Relaxed structures: amorphous Al0.7Sr0.3O1.35 on GaN

The learned potential PET-MAD made the insulator by melting and quenching. DFT then relaxed each cell, the stacks only partly.

A periodic stack with two interfaces, and hydrogen caps where the channel is cut (Al36Ga120H18N120O79Sr16), relaxed in r2SCAN:
389
Lattice="9.5674 5.5237 0 -9.5674 5.5237 0 0 0 49.8724" pbc="T T T"
Ga -1.547 2.726 0.031
Ga -9.521 5.517 0.034
Ga 3.239 5.545 0.028
Ga -0.022 5.537 0.107
Ga 6.373 5.477 0.058
Ga 1.626 8.298 0.306
N 3.167 1.845 0.518
N -7.874 4.63 0.583
N -4.718 4.63 0.642
N -3.192 7.328 0.645
N 0.002 7.397 0.647
N 6.386 7.353 0.596
N 0.083 1.865 0.656
N -1.571 4.567 0.664
N 4.786 4.599 0.676
N 1.613 4.652 0.658
N 3.236 7.39 0.663
N -1.576 10.133 0.698
Ga 3.183 1.839 2.523
Ga 0.016 1.852 2.591
Ga -7.953 4.632 2.59
Ga -4.775 4.613 2.563
Ga -1.606 4.596 2.604
Ga 1.6 4.6 2.603
Ga 4.787 4.597 2.606
Ga -3.196 7.353 2.572
Ga -0.018 7.369 2.627
Ga 3.214 7.362 2.622
Ga 6.376 7.365 2.568
Ga -1.596 10.124 2.607
N 0 0 3.237
N -4.784 2.762 3.237
N -1.595 2.762 3.237
N 1.595 2.762 3.237
N 4.784 2.762 3.237
N -6.378 5.524 3.237
N -3.189 5.524 3.237
N 0 5.524 3.237
N 3.189 5.524 3.237
N 6.378 5.524 3.237
N -1.595 8.286 3.237
N 1.595 8.286 3.237
Ga 0 0 5.194
Ga -4.784 2.762 5.194
Ga -1.595 2.762 5.194
Ga 1.595 2.762 5.194
Ga 4.784 2.762 5.194
Ga -6.378 5.524 5.194
Ga -3.189 5.524 5.194
Ga 0 5.524 5.194
Ga 3.189 5.524 5.194
Ga 6.378 5.524 5.194
Ga -1.595 8.286 5.194
Ga 1.595 8.286 5.194
N -3.189 1.841 5.835
N 0 1.841 5.835
N 3.189 1.841 5.835
N -7.973 4.603 5.835
N -4.784 4.603 5.835
N -1.595 4.603 5.835
N 1.595 4.603 5.835
N 4.784 4.603 5.835
N 7.973 4.603 5.835
N -3.189 7.365 5.835
N 0 7.365 5.835
N 3.189 7.365 5.835
Ga -3.189 1.841 7.792
Ga 0 1.841 7.792
Ga 3.189 1.841 7.792
Ga -7.973 4.603 7.792
Ga -4.784 4.603 7.792
Ga -1.595 4.603 7.792
Ga 1.595 4.603 7.792
Ga 4.784 4.603 7.792
Ga 7.973 4.603 7.792
Ga -3.189 7.365 7.792
Ga 0 7.365 7.792
Ga 3.189 7.365 7.792
N 0 0 8.432
N -4.784 2.762 8.432
N -1.595 2.762 8.432
N 1.595 2.762 8.432
N 4.784 2.762 8.432
N -6.378 5.524 8.432
N -3.189 5.524 8.432
N 0 5.524 8.432
N 3.189 5.524 8.432
N 6.378 5.524 8.432
N -1.595 8.286 8.432
N 1.595 8.286 8.432
Ga 0 0 10.389
Ga -4.784 2.762 10.389
Ga -1.595 2.762 10.389
Ga 1.595 2.762 10.389
Ga 4.784 2.762 10.389
Ga -6.378 5.524 10.389
Ga -3.189 5.524 10.389
Ga 0 5.524 10.389
Ga 3.189 5.524 10.389
Ga 6.378 5.524 10.389
Ga -1.595 8.286 10.389
Ga 1.595 8.286 10.389
N -3.189 1.841 11.029
N 0 1.841 11.029
N 3.189 1.841 11.029
N -7.973 4.603 11.029
N -4.784 4.603 11.029
N -1.595 4.603 11.029
N 1.595 4.603 11.029
N 4.784 4.603 11.029
N 7.973 4.603 11.029
N -3.189 7.365 11.029
N 0 7.365 11.029
N 3.189 7.365 11.029
H -3.189 1.841 12.049
H 0 1.841 12.049
H 3.189 1.841 12.049
H -7.973 4.603 12.049
H -1.595 4.603 12.049
H 4.784 4.603 12.049
H -3.189 7.365 12.049
H 0 7.365 12.049
H 3.189 7.365 12.049
H -3.189 1.841 16.009
H 0 1.841 16.009
H 3.189 1.841 16.009
H -7.973 4.603 16.009
H -1.595 4.603 16.009
H 4.784 4.603 16.009
H -3.189 7.365 16.009
H 0 7.365 16.009
H 3.189 7.365 16.009
N -3.189 1.841 17.029
N 0 1.841 17.029
N 3.189 1.841 17.029
N -7.973 4.603 17.029
N -4.784 4.603 17.029
N -1.595 4.603 17.029
N 1.595 4.603 17.029
N 4.784 4.603 17.029
N 7.973 4.603 17.029
N -3.189 7.365 17.029
N 0 7.365 17.029
N 3.189 7.365 17.029
Ga 0 0 17.669
Ga -4.784 2.762 17.669
Ga -1.595 2.762 17.669
Ga 1.595 2.762 17.669
Ga 4.784 2.762 17.669
Ga -6.378 5.524 17.669
Ga -3.189 5.524 17.669
Ga 0 5.524 17.669
Ga 3.189 5.524 17.669
Ga 6.378 5.524 17.669
Ga -1.595 8.286 17.669
Ga 1.595 8.286 17.669
N 0 0 19.626
N -4.784 2.762 19.626
N -1.595 2.762 19.626
N 1.595 2.762 19.626
N 4.784 2.762 19.626
N -6.378 5.524 19.626
N -3.189 5.524 19.626
N 0 5.524 19.626
N 3.189 5.524 19.626
N 6.378 5.524 19.626
N -1.595 8.286 19.626
N 1.595 8.286 19.626
Ga -3.189 1.841 20.266
Ga 0 1.841 20.266
Ga 3.189 1.841 20.266
Ga -7.973 4.603 20.266
Ga -4.784 4.603 20.266
Ga -1.595 4.603 20.266
Ga 1.595 4.603 20.266
Ga 4.784 4.603 20.266
Ga 7.973 4.603 20.266
Ga -3.189 7.365 20.266
Ga 0 7.365 20.266
Ga 3.189 7.365 20.266
N -3.189 1.841 22.223
N 0 1.841 22.223
N 3.189 1.841 22.223
N -7.973 4.603 22.223
N -4.784 4.603 22.223
N -1.595 4.603 22.223
N 1.595 4.603 22.223
N 4.784 4.603 22.223
N 7.973 4.603 22.223
N -3.189 7.365 22.223
N 0 7.365 22.223
N 3.189 7.365 22.223
Ga 0 0 22.863
Ga -4.784 2.762 22.863
Ga -1.595 2.762 22.863
Ga 1.595 2.762 22.863
Ga 4.784 2.762 22.863
Ga -6.378 5.524 22.863
Ga -3.189 5.524 22.863
Ga 0 5.524 22.863
Ga 3.189 5.524 22.863
Ga 6.378 5.524 22.863
Ga -1.595 8.286 22.863
Ga 1.595 8.286 22.863
N 0 0 24.82
N -4.784 2.762 24.82
N -1.595 2.762 24.82
N 1.595 2.762 24.82
N 4.784 2.762 24.82
N -6.378 5.524 24.82
N -3.189 5.524 24.82
N 0 5.524 24.82
N 3.189 5.524 24.82
N 6.378 5.524 24.82
N -1.595 8.286 24.82
N 1.595 8.286 24.82
Ga -4.791 4.595 25.435
Ga -1.597 4.59 25.435
Ga -0.008 7.366 25.434
Ga 3.18 7.357 25.425
Ga -0.014 1.838 25.481
Ga 3.189 1.841 25.494
Ga -7.976 4.619 25.466
Ga 1.595 4.601 25.451
Ga 4.789 4.604 25.52
Ga 7.969 4.621 25.498
Ga -3.19 7.381 25.489
Ga 6.386 7.351 25.5
N -0.056 1.841 27.436
N -7.981 4.637 27.421
N -4.808 4.553 27.371
N -1.621 4.577 27.355
N 1.561 4.589 27.398
N 7.97 4.654 27.433
N 3.125 7.335 27.358
N -0.021 7.357 27.365
N 3.153 1.821 27.47
N 4.747 4.599 27.495
N 6.354 7.329 27.46
N -3.199 7.394 27.471
Ga -3.21 5.514 27.921
Ga -0.057 5.526 27.941
Ga 4.727 8.2 27.944
Ga 1.55 8.301 27.948
Ga 1.533 2.749 28.033
Ga 3.139 5.517 28.038
Ga -0.01 0.034 28.116
Ga -1.646 2.753 28.14
Ga -6.361 5.491 28.071
Ga -1.566 8.337 28.059
Ga 4.741 2.765 28.178
Ga 6.367 5.501 28.284
O -3.197 5.132 29.739
O -0.199 5.341 29.811
O 4.356 8.142 29.823
O 1.582 8.461 29.8
O -1.159 8.598 29.805
O 1.237 2.968 29.865
O -5.84 5.362 29.901
O 2.634 5.757 29.882
O -1.698 2.915 29.976
O -9.214 5.603 30.018
O -4.923 8.133 29.994
O 6.358 5.405 30.061
Al -4.607 4.19 30.401
Al -1.682 4.589 30.505
Al 1.319 4.657 30.474
Al 2.822 7.449 30.586
Al 0.219 9.362 30.576
Al -5.555 6.793 30.95
Al 0.835 1.562 31.069
Sr -2.927 8.851 31.395
O 2.47 1.53 31.64
O -4.022 3.83 31.947
Sr 6.654 7.014 31.9
O 1.204 4.555 32.174
O -1.7 5.195 32.17
O -4.305 6.637 32.209
O 2.481 7.584 32.232
O -0.002 9.151 32.271
O -0.328 1.753 32.408
Al -3.446 5.207 32.864
Al -0.163 5.189 33.131
Sr 3.329 3.367 33.159
Al 1.121 8.097 33.208
O 6.423 4.748 33.309
O 0.222 6.707 33.837
Al 0.125 2.411 33.995
O 5.636 7.216 34.223
O 1.815 2.023 34.278
O -0.296 4.038 34.416
O -3.427 4.763 34.522
Sr -0.974 10.111 34.628
Al 5.527 5.506 34.668
O 1.332 9.026 34.661
O 3.934 4.798 34.929
Al -4.051 3.184 35.14
O -0.286 1.399 35.484
Al 1.619 1.117 35.729
Sr 1.843 5.725 35.746
O -5.582 3.518 35.948
O 6.469 4.982 36.108
Al 2.231 9.023 36.175
O -2.826 2.934 36.448
Sr -2.009 5.203 36.603
O -8.055 5.128 36.721
O -6.605 7.146 36.734
Al -1.282 2.17 36.87
Sr 4.381 3.475 37.197
O 1.896 7.654 37.219
O -0.342 3.533 37.418
O 2.304 4.439 37.731
Al 6.52 5.538 37.8
O -1.564 0.913 38.035
Al -7.173 6.112 38.038
Sr -4.651 3.358 38.224
O -3.549 5.556 38.367
O 5.058 6.297 38.403
Al 1.045 3.469 38.484
O 1.378 1.716 38.943
O 6.774 4.148 38.881
O -6.568 4.891 39.052
Sr 2.624 6.383 39.205
O -5.022 7.894 39.531
Sr -0.388 10.529 39.723
Al -4.071 6.361 39.801
O 0.889 4.269 40.039
Al -3.678 8.905 40.196
O 3.899 8.221 40.529
O -2.774 7.365 40.627
Al -6.272 4.322 40.706
Sr 6.018 6.844 40.69
O -2.05 3.328 40.886
Sr 2.481 2.121 41.074
O -4.939 5.471 41.111
Al -0.445 4.007 41.18
O 5.437 4.438 41.485
O 8.052 5.944 41.529
O -7.765 4.672 41.598
O -0.91 5.559 41.938
Al -1.551 7.168 41.932
O -0.672 8.709 41.906
O 0.388 2.697 42.173
Sr -3.129 4.547 42.591
Al -0.791 1.512 42.651
Al 0.694 9.479 42.773
Sr 7.026 4.338 43.221
O -2.633 7.247 43.371
O -0.01 0.016 43.625
O -2.062 2.323 43.627
O 1.179 8.273 43.939
Al -2.894 7.143 45.084
Al -2.192 2.644 45.308
Al 0.005 0.036 45.396
Al 0.318 7.787 45.393
O -3.448 8.757 45.629
O -4.058 5.958 45.731
O -1.251 6.711 45.725
O -3.758 3.271 45.752
O -1.607 0.965 45.874
O -0.18 9.425 45.871
O 0.981 1.424 46
O -0.951 3.813 46.072
O 1.47 6.561 46.141
Sr 3.899 7.216 46.29
Sr -6.059 7.322 46.408
Al 0.107 2.624 46.946
Al -1.386 5.411 46.919
Al -4.285 4.583 47.015
Al -3.246 9.043 47.345
Al 1.519 5.351 47.41
Al 7.954 6.102 47.582
O 1.439 3.455 47.831
O -5.719 5.525 47.887
O 4.789 3.009 48.048
O -4.876 3.056 48.016
O -2.817 5.124 47.976
O 6.466 5.279 48.019
O -1.294 2.275 48.115
O -0.079 5.592 48.126
O 3.051 5.753 48.105
O -1.93 8.206 48.091
O -0.137 10.955 48.139
Ga -6.236 5.512 49.654
Ga -4.755 2.821 49.795
Ga 1.607 2.859 49.799
Ga -3.127 5.509 49.808
Ga -4.768 8.279 49.837
Ga -1.618 8.314 49.833

A periodic stack with two interfaces, and hydrogen caps where the channel is cut (Al36Ga120H18N120O79Sr16), relaxed in r2SCAN:
389
Lattice="9.5674 5.5237 0 -9.5674 5.5237 0 0 0 49.1904" pbc="T T T"
Ga 0.022 0.017 0.095
Ga -6.386 5.545 0.103
Ga 6.381 5.557 0.084
Ga 4.78 8.286 0.111
Ga 0 5.514 0.184
N -1.61 4.64 0.632
N 1.582 4.572 0.617
N 4.767 4.612 0.574
N -3.174 7.362 0.627
N 0 7.38 0.577
N -3.189 1.865 0.708
N 0.012 1.853 0.651
N -4.796 4.617 0.672
N 7.98 4.629 0.695
N -6.366 7.369 0.678
N 3.189 7.353 0.663
N 1.608 10.106 0.667
Ga -3.187 1.843 2.62
Ga 0.005 1.849 2.585
Ga 3.192 1.847 2.594
Ga -7.969 4.6 2.612
Ga -4.783 4.609 2.607
Ga -1.609 4.605 2.598
Ga 1.604 4.588 2.585
Ga 4.777 4.601 2.552
Ga 7.972 4.607 2.615
Ga -3.193 7.364 2.564
Ga -0.003 7.378 2.59
Ga 3.19 7.359 2.594
N 0 0 3.237
N -4.784 2.762 3.237
N -1.595 2.762 3.237
N 1.595 2.762 3.237
N 4.784 2.762 3.237
N -6.378 5.524 3.237
N -3.189 5.524 3.237
N 0 5.524 3.237
N 3.189 5.524 3.237
N 6.378 5.524 3.237
N -1.595 8.286 3.237
N 1.595 8.286 3.237
Ga 0 0 5.194
Ga -4.784 2.762 5.194
Ga -1.595 2.762 5.194
Ga 1.595 2.762 5.194
Ga 4.784 2.762 5.194
Ga -6.378 5.524 5.194
Ga -3.189 5.524 5.194
Ga 0 5.524 5.194
Ga 3.189 5.524 5.194
Ga 6.378 5.524 5.194
Ga -1.595 8.286 5.194
Ga 1.595 8.286 5.194
N -3.189 1.841 5.835
N 0 1.841 5.835
N 3.189 1.841 5.835
N -7.973 4.603 5.835
N -4.784 4.603 5.835
N -1.595 4.603 5.835
N 1.595 4.603 5.835
N 4.784 4.603 5.835
N 7.973 4.603 5.835
N -3.189 7.365 5.835
N 0 7.365 5.835
N 3.189 7.365 5.835
Ga -3.189 1.841 7.792
Ga 0 1.841 7.792
Ga 3.189 1.841 7.792
Ga -7.973 4.603 7.792
Ga -4.784 4.603 7.792
Ga -1.595 4.603 7.792
Ga 1.595 4.603 7.792
Ga 4.784 4.603 7.792
Ga 7.973 4.603 7.792
Ga -3.189 7.365 7.792
Ga 0 7.365 7.792
Ga 3.189 7.365 7.792
N 0 0 8.432
N -4.784 2.762 8.432
N -1.595 2.762 8.432
N 1.595 2.762 8.432
N 4.784 2.762 8.432
N -6.378 5.524 8.432
N -3.189 5.524 8.432
N 0 5.524 8.432
N 3.189 5.524 8.432
N 6.378 5.524 8.432
N -1.595 8.286 8.432
N 1.595 8.286 8.432
Ga 0 0 10.389
Ga -4.784 2.762 10.389
Ga -1.595 2.762 10.389
Ga 1.595 2.762 10.389
Ga 4.784 2.762 10.389
Ga -6.378 5.524 10.389
Ga -3.189 5.524 10.389
Ga 0 5.524 10.389
Ga 3.189 5.524 10.389
Ga 6.378 5.524 10.389
Ga -1.595 8.286 10.389
Ga 1.595 8.286 10.389
N -3.189 1.841 11.029
N 0 1.841 11.029
N 3.189 1.841 11.029
N -7.973 4.603 11.029
N -4.784 4.603 11.029
N -1.595 4.603 11.029
N 1.595 4.603 11.029
N 4.784 4.603 11.029
N 7.973 4.603 11.029
N -3.189 7.365 11.029
N 0 7.365 11.029
N 3.189 7.365 11.029
H -3.189 1.841 12.049
H 0 1.841 12.049
H 3.189 1.841 12.049
H -7.973 4.603 12.049
H -1.595 4.603 12.049
H 4.784 4.603 12.049
H -3.189 7.365 12.049
H 0 7.365 12.049
H 3.189 7.365 12.049
H -3.189 1.841 16.009
H 0 1.841 16.009
H 3.189 1.841 16.009
H -7.973 4.603 16.009
H -1.595 4.603 16.009
H 4.784 4.603 16.009
H -3.189 7.365 16.009
H 0 7.365 16.009
H 3.189 7.365 16.009
N -3.189 1.841 17.029
N 0 1.841 17.029
N 3.189 1.841 17.029
N -7.973 4.603 17.029
N -4.784 4.603 17.029
N -1.595 4.603 17.029
N 1.595 4.603 17.029
N 4.784 4.603 17.029
N 7.973 4.603 17.029
N -3.189 7.365 17.029
N 0 7.365 17.029
N 3.189 7.365 17.029
Ga 0 0 17.669
Ga -4.784 2.762 17.669
Ga -1.595 2.762 17.669
Ga 1.595 2.762 17.669
Ga 4.784 2.762 17.669
Ga -6.378 5.524 17.669
Ga -3.189 5.524 17.669
Ga 0 5.524 17.669
Ga 3.189 5.524 17.669
Ga 6.378 5.524 17.669
Ga -1.595 8.286 17.669
Ga 1.595 8.286 17.669
N 0 0 19.626
N -4.784 2.762 19.626
N -1.595 2.762 19.626
N 1.595 2.762 19.626
N 4.784 2.762 19.626
N -6.378 5.524 19.626
N -3.189 5.524 19.626
N 0 5.524 19.626
N 3.189 5.524 19.626
N 6.378 5.524 19.626
N -1.595 8.286 19.626
N 1.595 8.286 19.626
Ga -3.189 1.841 20.266
Ga 0 1.841 20.266
Ga 3.189 1.841 20.266
Ga -7.973 4.603 20.266
Ga -4.784 4.603 20.266
Ga -1.595 4.603 20.266
Ga 1.595 4.603 20.266
Ga 4.784 4.603 20.266
Ga 7.973 4.603 20.266
Ga -3.189 7.365 20.266
Ga 0 7.365 20.266
Ga 3.189 7.365 20.266
N -3.189 1.841 22.223
N 0 1.841 22.223
N 3.189 1.841 22.223
N -7.973 4.603 22.223
N -4.784 4.603 22.223
N -1.595 4.603 22.223
N 1.595 4.603 22.223
N 4.784 4.603 22.223
N 7.973 4.603 22.223
N -3.189 7.365 22.223
N 0 7.365 22.223
N 3.189 7.365 22.223
Ga 0 0 22.863
Ga -4.784 2.762 22.863
Ga -1.595 2.762 22.863
Ga 1.595 2.762 22.863
Ga 4.784 2.762 22.863
Ga -6.378 5.524 22.863
Ga -3.189 5.524 22.863
Ga 0 5.524 22.863
Ga 3.189 5.524 22.863
Ga 6.378 5.524 22.863
Ga -1.595 8.286 22.863
Ga 1.595 8.286 22.863
N 0 0 24.82
N -4.784 2.762 24.82
N -1.595 2.762 24.82
N 1.595 2.762 24.82
N 4.784 2.762 24.82
N -6.378 5.524 24.82
N -3.189 5.524 24.82
N 0 5.524 24.82
N 3.189 5.524 24.82
N 6.378 5.524 24.82
N -1.595 8.286 24.82
N 1.595 8.286 24.82
Ga 3.189 1.849 25.418
Ga -4.778 4.598 25.44
Ga 4.776 4.608 25.447
Ga -0.002 1.841 25.46
Ga -1.584 4.6 25.458
Ga 1.596 4.609 25.49
Ga -3.18 7.368 25.461
Ga 0.002 7.367 25.489
Ga 3.191 7.359 25.486
Ga 6.369 7.365 25.456
Ga -1.596 10.115 25.472
Ga 1.584 10.13 25.451
N 3.201 1.863 27.336
N -0.021 1.848 27.407
N -7.99 4.643 27.389
N -4.773 4.593 27.387
N -1.58 4.583 27.401
N 1.597 4.609 27.45
N 4.767 4.6 27.381
N -3.168 7.354 27.419
N 0.025 7.372 27.44
N 6.337 7.353 27.412
N -1.616 10.092 27.419
N 3.202 7.348 27.452
Ga -6.374 5.561 27.906
Ga -1.614 2.743 28.009
Ga 1.592 2.749 28.03
Ga -3.177 5.516 27.991
Ga 6.348 5.492 27.99
Ga -4.77 8.283 27.954
Ga 0.012 5.523 28.101
Ga 3.189 5.507 28.146
Ga 9.543 5.53 28.062
Ga -1.576 8.268 28.144
Ga 1.612 8.312 28.06
Ga 4.762 8.291 28.072
O 1.795 2.546 29.816
O 4.678 2.834 29.822
O 9.167 5.584 29.846
O -6.152 5.704 29.766
O 1.907 8.661 29.815
O -2.026 2.51 29.863
O -2.902 5.351 29.854
O 6.243 5.432 29.899
O -0.116 5.516 29.937
O -4.794 3.211 30.002
O 3.397 5.343 29.966
O -1.525 7.982 29.966
Al -6.294 7.354 30.446
Al -6.35 4.076 30.506
Al 7.743 6.32 30.522
Al -3.151 3.743 30.553
Al 4.817 4.48 30.555
Al -1.551 6.337 30.58
Sr 1.42 4.305 31.438
Sr 0.138 9.304 31.436
O -6.943 4.412 32.042
O 3.257 2.264 32.079
O 7.702 6.188 32.208
O -3.023 3.706 32.255
O 4.736 4.521 32.319
O -1.667 6.192 32.313
Sr 5.353 7.011 32.564
O -0.205 3.798 33.106
Al -1.744 4.566 33.119
Al 3.864 3.33 33.296
Sr -0.174 1.391 33.708
Al -7.153 4.551 33.772
O 0.633 9.664 33.773
O 2.373 3.691 34.199
Sr -2.879 7.195 34.293
O -5.938 3.473 34.39
O -7.303 6.181 34.424
O 5.583 6.842 34.745
O -2.03 4.991 34.832
O -5.097 7.987 34.774
Al 2.704 2.152 35.153
Sr 0.609 4.651 35.449
O -1.74 8.803 35.441
Al -0.121 9.477 35.352
Al 4.623 8.086 35.451
O -0.927 2.761 35.95
O 9.142 5.628 35.916
Sr 6.601 5.239 36.075
Al -2.16 3.988 36.326
O 0.851 8.433 36.317
O -3.834 3.497 36.535
O 1.7 2.274 36.629
Al 0.023 1.543 36.832
O 3.739 7.444 36.814
Al 2.225 8.172 37.321
O -1.49 4.916 37.663
O -6.474 4.051 38.019
Al -4.836 3.226 38.068
Sr -5.271 6.312 38.055
Sr -0.898 7.764 38.193
O -0.432 1.376 38.494
O 6.549 5.25 38.488
O 1.46 7.285 38.606
O 3.301 5.104 38.92
O -3.046 6.914 38.883
O -4.065 4.472 39.021
Al -2.511 5.23 39.123
Al 4.939 5.644 39.143
O 4.995 7.434 39.199
Al 8.108 5.711 39.288
Sr 1.458 3.013 39.484
O -0.47 9.797 39.644
Al 2.178 6.242 39.816
O -6.484 6.6 39.975
Sr 2.041 9.781 40.193
O 1.055 5.117 40.541
O -1.839 5.082 40.757
O 4.979 5.678 40.929
O 7.71 6.159 40.974
O -0.31 7.451 41.03
O 2.864 7.471 40.97
Al 4.628 7.459 40.959
Al -0.918 9.019 41.216
Sr -3.788 7.048 41.336
Al -0.33 5.748 41.416
O -2.624 9.092 41.426
O 0.97 1.583 41.5
Al -6.851 6.907 41.695
Al 6.373 5.148 41.775
Al -0.466 0.881 42.098
O 3.698 2.717 42.158
O -4.359 2.856 42.24
O -0.168 10.141 42.467
O -6.346 5.482 42.619
O -0.29 5.359 43.146
Sr -2.493 3.913 43.2
O -1.298 1.624 43.387
O 5.925 5.279 43.442
O -3.639 6.217 43.641
Sr 3.188 8.545 43.558
Sr 3.627 4.2 43.869
Al -5.331 5.98 44.01
O -0.659 7.949 44.178
Al -0.22 9.606 44.185
Al 7.068 6.282 44.29
Al 0.235 6.45 44.39
O 2.025 6.635 44.671
O -6.026 7.31 44.966
O 1.305 9.884 44.976
O -5.227 4.526 45.061
O 8.074 4.989 45.113
O -3.31 1.994 45.157
Sr -2.572 7.12 45.704
O -0.011 6.2 46.177
Al 1.681 6.676 46.438
Al -4.854 4.501 46.718
Al -6.319 7.356 46.655
Al 1.556 10.014 46.656
Al -3.112 2.048 46.832
Al 8.027 4.805 46.843
O -6.461 5.372 47.316
O -3.533 5.456 47.323
O -4.871 8.024 47.342
O 1.729 8.347 47.306
O 1.789 2.389 47.352
O -4.621 2.875 47.441
O -1.725 2.855 47.425
O 2.773 5.711 47.352
O 6.705 5.85 47.442
O -1.812 8.71 47.396
O 0.107 10.728 47.442
Ga 1.605 2.725 49.095
Ga -3.216 5.533 49.121
Ga 3.162 5.527 49.083
Ga -4.769 8.271 49.119
Ga -1.572 2.779 49.185
Ga -1.627 8.329 49.165
Ga 1.633 8.272 49.184
